Relaxed structures: I4/mmm In(101) on P63/mmc C(0001)

7 cells of In(101) on 13 of C(0001), with [3-1-3] along [7-5-20]; the film is strained by +1.2% and +0.6% in the plane and −1.3% along its normal. The learned potential PET-MAD placed the film on the substrate, for up to three pairs of terminations. DFT then relaxed up to 6 Å on each side of the interface, with the rest of the substrate held and the rest of the film rigid, and the same atoms of each slab alone.

The interface (C104In35), relaxed in r2SCAN+rVV10:
139
Lattice="-2.456 8.5078 0 -6.14 -6.3809 0 0 0 38.4" pbc="T T F"
C -6.159 -4.967 6.995
C -4.931 -4.259 6.995
C -4.931 -2.84 6.995
C -6.159 -2.132 6.995
C -3.703 -2.132 6.995
C -6.159 -0.713 6.995
C -3.703 -0.713 6.995
C -1.247 -0.713 6.995
C -7.387 -0.005 6.995
C -4.931 -0.005 6.995
C -2.475 -0.005 6.995
C -0.019 -0.005 6.995
C -7.387 1.413 6.995
C -4.931 1.413 6.995
C -2.475 1.413 6.995
C -6.159 2.122 6.995
C -3.703 2.122 6.995
C -1.247 2.122 6.995
C -6.159 3.54 6.995
C -3.703 3.54 6.995
C -1.247 3.54 6.995
C -4.931 4.249 6.995
C -2.475 4.249 6.995
C -4.931 5.667 6.995
C -2.475 5.667 6.995
C -3.703 6.376 6.995
C -4.918 -4.256 10.498
C -6.146 -3.547 10.498
C -3.69 -3.547 10.498
C -6.146 -2.129 10.498
C -3.69 -2.129 10.498
C -7.374 -1.42 10.498
C -4.918 -1.42 10.498
C -2.462 -1.42 10.498
C -7.374 -0.002 10.498
C -4.918 -0.002 10.498
C -2.462 -0.002 10.498
C -0.006 -0.002 10.498
C -6.146 0.707 10.498
C -3.69 0.707 10.498
C -1.234 0.707 10.498
C -6.146 2.125 10.498
C -3.69 2.125 10.498
C -1.234 2.125 10.498
C -7.374 2.834 10.498
C -4.918 2.834 10.498
C -2.462 2.834 10.498
C -4.918 4.252 10.498
C -2.462 4.252 10.498
C -3.69 4.961 10.498
C -3.69 6.379 10.498
C -2.462 7.088 10.498
C -6.051 -5.065 13.829
C -4.82 -4.362 13.829
C -4.821 -2.94 13.829
C -6.05 -2.235 13.828
C -3.589 -2.24 13.829
C -6.051 -0.814 13.83
C -3.594 -0.819 13.829
C -1.138 -0.813 13.829
C -7.279 -0.105 13.829
C -4.821 -0.11 13.829
C -2.367 -0.109 13.83
C -7.278 1.315 13.829
C -4.823 1.311 13.829
C -2.367 1.312 13.828
C -8.506 2.022 13.83
C -6.049 2.021 13.828
C -3.595 2.017 13.83
C -1.14 2.02 13.83
C -6.048 3.441 13.829
C -3.592 3.437 13.829
C -1.138 3.44 13.829
C -4.818 4.145 13.829
C -2.366 4.144 13.829
C -4.815 5.565 13.829
C -2.364 5.564 13.829
C -3.589 6.274 13.829
C -6.118 -6.342 17.157
C -4.89 -4.213 17.157
C -6.119 -3.508 17.157
C -3.663 -3.506 17.158
C -6.12 -2.088 17.158
C -3.662 -2.086 17.156
C -7.346 -1.379 17.156
C -4.891 -1.38 17.159
C -2.435 -1.379 17.158
C -7.349 0.041 17.158
C -4.893 0.041 17.156
C -2.433 0.042 17.159
C -6.121 0.748 17.157
C -3.663 0.744 17.157
C -1.204 0.747 17.158
C -6.118 2.169 17.157
C -3.664 2.165 17.157
C -1.207 2.167 17.157
C -7.347 2.874 17.158
C -4.889 2.876 17.158
C -2.436 2.873 17.159
C -4.891 4.296 17.157
C -2.433 4.294 17.157
C -3.66 5 17.158
C -3.665 6.42 17.157
C -2.438 7.127 17.158
In -5.429 -5.054 20.772
In -5.248 -1.712 20.772
In -2.272 -0.19 20.774
In -5.078 1.631 20.772
In -2.093 3.154 20.774
In -4.899 4.972 20.772
In -1.918 6.495 20.775
In -6.198 -3.032 23.443
In -3.215 -1.512 23.444
In -0.233 0.007 23.444
In -6.021 0.31 23.444
In -3.041 1.831 23.443
In -5.847 3.652 23.442
In -2.866 5.173 23.444
In -4.106 -2.9 26.082
In -6.913 -1.077 26.082
In -3.931 0.443 26.082
In -0.949 1.962 26.082
In -6.738 2.266 26.082
In -3.755 3.785 26.082
In -3.58 7.127 26.082
In -5.14 -4.544 28.67
In -4.965 -1.201 28.67
In -1.982 0.318 28.67
In -7.772 0.622 28.67
In -4.789 2.141 28.67
In -1.807 3.66 28.67
In -4.614 5.483 28.67
In -6.187 -6.178 31.354
In -6.011 -2.836 31.354
In -3.029 -1.317 31.354
In -5.836 0.506 31.354
In -2.854 2.026 31.354
In -5.66 3.849 31.354
In -2.678 5.368 31.354

The strained slab of I4/mmm In(101) alone (In35), relaxed in r2SCAN+rVV10:
35
Lattice="-2.456 8.5078 0 -6.14 -6.3809 0 0 0 24" pbc="T T F"
In -5.463 -5.074 6.708
In -5.287 -1.731 6.708
In -2.305 -0.212 6.708
In -5.112 1.612 6.708
In -2.13 3.131 6.707
In -4.937 4.954 6.708
In -1.954 6.473 6.708
In -6.25 -3.162 9.367
In -3.267 -1.643 9.368
In -0.285 -0.123 9.368
In -6.073 0.18 9.368
In -3.092 1.7 9.368
In -5.899 3.523 9.368
In -2.916 5.042 9.368
In -4.262 -3.176 11.988
In -7.069 -1.353 11.988
In -4.087 0.166 11.988
In -1.105 1.685 11.988
In -6.894 1.989 11.988
In -3.912 3.508 11.988
In -3.736 6.851 11.988
In -5.296 -4.82 14.576
In -5.121 -1.478 14.576
In -2.139 0.041 14.576
In -7.928 0.345 14.576
In -4.945 1.864 14.576
In -1.963 3.383 14.576
In -4.77 5.207 14.576
In -6.167 -3.113 17.26
In -3.185 -1.593 17.26
In -0.203 -0.074 17.26
In -5.992 0.23 17.26
In -3.01 1.749 17.26
In -5.816 3.572 17.26
In -2.834 5.091 17.26
